Relaxed structures: P63mc CdBr2(0001) [4H polytype] on F-43m GaAs(111)B

4 cells of CdBr2(0001) on 4 of GaAs(111)B, with [1-210] along [10-1]; the film is strained by +0.1% and +0.1% in the plane and +0.5% along its normal. The learned potential PET-MAD placed the film on the substrate, for up to three pairs of terminations. DFT then relaxed up to 6 Å on each side of the interface, with the rest of the substrate held and the rest of the film rigid, and the same atoms of each slab alone.

The interface (28 As, 32 Br, 16 Cd and 28 Ga atoms), relaxed in r2SCAN+rVV10:
104
Lattice="7.9899 0 0 -3.9949 6.9194 0 0 0 60.48" pbc="T T F"
Ga 3.992 2.481 7.492
Ga -2.154 5.673 7.492
Ga 2.153 5.671 7.488
As -0.003 0.291 7.576
As -1.746 3.308 7.574
As 1.741 3.31 7.573
As 0 6.915 7.636
Ga 0.002 0.004 10.057
Ga -1.991 3.454 10.057
Ga 1.993 3.455 10.054
Ga 0.003 6.918 10.131
As 1.993 1.155 10.921
As 6.001 1.155 10.922
As 0.002 4.604 10.921
As 3.996 4.611 10.911
Ga 1.998 1.153 13.358
Ga 5.992 1.153 13.358
Ga 0 4.613 13.358
Ga 3.995 4.613 13.358
As 0 2.307 14.174
As 3.995 2.307 14.174
As -1.998 5.766 14.174
As 1.998 5.766 14.174
Ga 0 2.307 16.62
Ga 3.995 2.307 16.62
Ga -1.998 5.766 16.62
Ga 1.998 5.766 16.62
As 0 0 17.435
As 3.995 0 17.435
As -1.997 3.46 17.435
As 1.997 3.46 17.435
Ga 0 0 19.882
Ga 3.995 0 19.882
Ga -1.997 3.46 19.882
Ga 1.997 3.46 19.882
As 1.998 1.153 20.697
As 5.992 1.153 20.697
As 0 4.613 20.697
As 3.995 4.613 20.697
Ga 1.998 1.153 23.144
Ga 5.992 1.153 23.144
Ga 0 4.613 23.144
Ga 3.995 4.613 23.144
As -0.009 2.311 23.896
As 4.001 2.311 23.904
As -1.999 5.758 23.904
As 1.992 5.769 24.125
Ga -0.142 2.387 26.31
Ga 4.133 2.393 26.319
Ga -2.004 5.601 26.318
Ga 1.974 5.779 26.731
As 0.101 0.059 27.196
As 3.856 0.079 27.208
As 1.995 3.341 27.197
As -1.995 3.457 27.477
Ga 1.963 1.172 28.39
Br 5.983 1.177 30.983
Br -0.035 4.593 30.982
Br 4.01 4.593 30.984
Br 1.987 1.148 31.108
Cd 1.989 5.76 32.476
Cd -0.062 2.332 32.605
Cd 4.043 2.332 32.606
Cd -2.005 5.695 32.606
Br 1.992 3.466 34.108
Br 0.006 6.904 34.107
Br 3.977 6.904 34.107
Br 5.987 3.451 34.213
Br -0.008 2.296 37.282
Br 3.987 2.296 37.282
Br -2.006 5.755 37.282
Br 1.989 5.755 37.282
Cd 1.989 1.142 38.854
Cd 5.984 1.142 38.854
Cd -0.008 4.602 38.854
Cd 3.986 4.602 38.854
Br 1.989 3.449 40.425
Br 5.984 3.449 40.425
Br -0.008 6.909 40.425
Br 3.986 6.909 40.425
Br -0.008 2.299 43.618
Br 3.987 2.299 43.618
Br -2.006 5.759 43.618
Br 1.989 5.759 43.618
Cd 1.989 3.452 45.19
Cd 5.984 3.452 45.19
Cd -0.008 6.912 45.19
Cd 3.986 6.912 45.19
Br 1.989 1.146 46.761
Br 5.984 1.146 46.761
Br -0.008 4.606 46.761
Br 3.986 4.606 46.761
Br -0.007 2.302 49.9
Br 3.988 2.302 49.9
Br -2.004 5.762 49.9
Br 1.991 5.762 49.9
Cd 1.991 1.15 51.46
Cd 5.986 1.15 51.46
Cd -0.006 4.61 51.46
Cd 3.989 4.61 51.46
Br 1.991 3.455 53.023
Br 5.986 3.455 53.023
Br -0.006 6.915 53.023
Br 3.989 6.915 53.023

The strained slab of P63mc CdBr2(0001) [4H polytype] alone (32 Br and 16 Cd atoms), relaxed in r2SCAN+rVV10:
48
Lattice="7.9899 0 0 -3.9949 6.9194 0 0 0 35.84" pbc="T T F"
Br 1.98 1.144 6.915
Br 5.975 1.143 6.917
Br -0.015 4.601 6.917
Br 3.978 4.601 6.915
Cd -0.017 2.298 8.483
Cd 3.978 2.299 8.477
Cd -2.013 5.758 8.476
Cd 1.983 5.757 8.477
Br 1.983 3.449 10.039
Br 5.978 3.448 10.038
Br -0.014 6.91 10.038
Br 3.981 6.91 10.038
Br -0.016 2.295 13.184
Br 3.979 2.295 13.184
Br -2.013 5.755 13.184
Br 1.982 5.755 13.184
Cd 1.982 1.142 14.756
Cd 5.976 1.142 14.756
Cd -0.016 4.602 14.756
Cd 3.979 4.602 14.756
Br 1.981 3.448 16.327
Br 5.976 3.448 16.327
Br -0.016 6.908 16.327
Br 3.979 6.908 16.327
Br -0.016 2.299 19.521
Br 3.979 2.299 19.521
Br -2.013 5.758 19.521
Br 1.982 5.758 19.521
Cd 1.981 3.452 21.093
Cd 5.976 3.452 21.093
Cd -0.016 6.912 21.093
Cd 3.979 6.912 21.093
Br 1.982 1.145 22.663
Br 5.976 1.145 22.663
Br -0.016 4.605 22.663
Br 3.979 4.605 22.663
Br -0.014 2.302 25.803
Br 3.981 2.302 25.803
Br -2.012 5.762 25.803
Br 1.983 5.762 25.803
Cd 1.984 1.15 27.362
Cd 5.979 1.15 27.362
Cd -0.014 4.609 27.362
Cd 3.981 4.609 27.362
Br 1.984 3.455 28.925
Br 5.979 3.455 28.925
Br -0.014 6.914 28.925
Br 3.981 6.914 28.925

The interface (28 As, 32 Br, 16 Cd and 28 Ga atoms), relaxed in r2SCAN+rVV10:
104
Lattice="7.9899 0 0 -3.9949 6.9194 0 0 0 61.44" pbc="T T F"
As -2.003 5.761 6.943
Ga -2.003 3.704 8.501
Ga -3.782 6.794 8.509
Ga -0.223 6.79 8.511
As 5.984 1.148 9.03
Ga 1.994 3.463 9.384
As 1.994 1.129 9.649
As -0.03 4.619 9.649
As 4.017 4.624 9.652
Ga 5.992 1.155 11.747
Ga 1.997 1.166 12.071
Ga 0.011 4.606 12.071
Ga 3.985 4.607 12.074
As 0 2.307 12.805
As 3.995 2.307 12.805
As -1.998 5.766 12.805
As 1.998 5.766 12.805
Ga 0 2.307 15.251
Ga 3.995 2.307 15.251
Ga -1.998 5.766 15.251
Ga 1.998 5.766 15.251
As 0 0 16.067
As 3.995 0 16.067
As -1.997 3.46 16.067
As 1.997 3.46 16.067
Ga 0 0 18.513
Ga 3.995 0 18.513
Ga -1.997 3.46 18.513
Ga 1.997 3.46 18.513
As 1.998 1.153 19.329
As 5.992 1.153 19.329
As 0 4.613 19.329
As 3.995 4.613 19.329
Ga 1.998 1.153 21.775
Ga 5.992 1.153 21.775
Ga 0 4.613 21.775
Ga 3.995 4.613 21.775
As 0 2.307 22.59
As 3.995 2.307 22.59
As -1.998 5.766 22.59
As 1.998 5.766 22.59
Ga -0.006 2.292 25.034
Ga -2.017 5.784 25.035
Ga 2.012 5.788 25.034
Ga 3.988 2.316 25.062
As -0.002 0.008 25.821
As -1.968 3.487 25.865
As 1.954 3.492 25.86
As -0.002 6.89 25.867
Ga -0.001 0.014 28.246
Ga 2.441 3.216 28.242
Ga 3.99 0.534 28.253
Ga 5.536 3.215 28.252
As 1.925 1.14 29.326
As 6.059 1.127 29.328
As 3.98 4.703 29.325
Br 0.015 2.384 32.471
Br 4.009 2.37 32.484
Br -1.974 5.825 32.47
Br 2.006 5.826 32.473
Cd 0.02 0.067 34.024
Cd 4.015 0.069 34.039
Cd -1.982 3.523 34.04
Cd 2.019 3.524 34.041
Br 2.013 1.214 35.594
Br 6.023 1.215 35.596
Br 0.022 4.679 35.597
Br 4.019 4.687 35.595
Br 0.028 2.383 38.745
Br 4.023 2.383 38.745
Br -1.97 5.843 38.745
Br 2.025 5.843 38.745
Cd 2.025 1.229 40.318
Cd 6.02 1.229 40.318
Cd 0.028 4.689 40.318
Cd 4.023 4.689 40.318
Br 0.028 0.076 41.888
Br 4.023 0.076 41.888
Br -1.97 3.536 41.888
Br 2.025 3.536 41.888
Br 0.028 2.386 45.082
Br 4.023 2.386 45.082
Br -1.97 5.846 45.082
Br 2.025 5.846 45.082
Cd 0.028 0.08 46.654
Cd 4.023 0.08 46.654
Cd -1.97 3.539 46.654
Cd 2.025 3.539 46.654
Br 2.025 1.233 48.224
Br 6.02 1.233 48.224
Br 0.028 4.693 48.224
Br 4.023 4.693 48.224
Br 0.03 2.389 51.364
Br 4.025 2.389 51.364
Br -1.968 5.849 51.364
Br 2.027 5.849 51.364
Cd 2.027 1.237 52.924
Cd 6.022 1.237 52.924
Cd 0.03 4.697 52.924
Cd 4.025 4.697 52.924
Br 0.03 0.082 54.486
Br 4.025 0.082 54.486
Br -1.967 3.542 54.486
Br 2.027 3.542 54.486
